Relaxed surfaces of LaN (P63mc)

Miller indices refer to the conventional cell with roughly a = 4.1 Å, c = 5.9 Å. A slab's termination, or an adsorbate's site, needn't be the most stable one. Unless it was free, the lattice is the bulk crystal's, which may come from another functional.

A (0001) slab (6 La and 6 N atoms), relaxed in r2SCAN+rVV10 with the first 4 atoms held:
12
Lattice="4.1664 0 0 -2.0832 3.6082 0 0 0 30.4548" pbc="T T F"
N 0 2.405 13.58
La 2.083 1.203 13.995
N 2.083 1.203 16.46
La 0 2.405 16.875
La 2.083 1.203 8.249
N 0 2.405 8.427
N 2.083 1.203 10.673
La 0 2.405 11.008
N 0 2.405 19.475
La 2.083 1.203 19.687
N 2.083 1.203 22.131
La 0 2.405 22.533
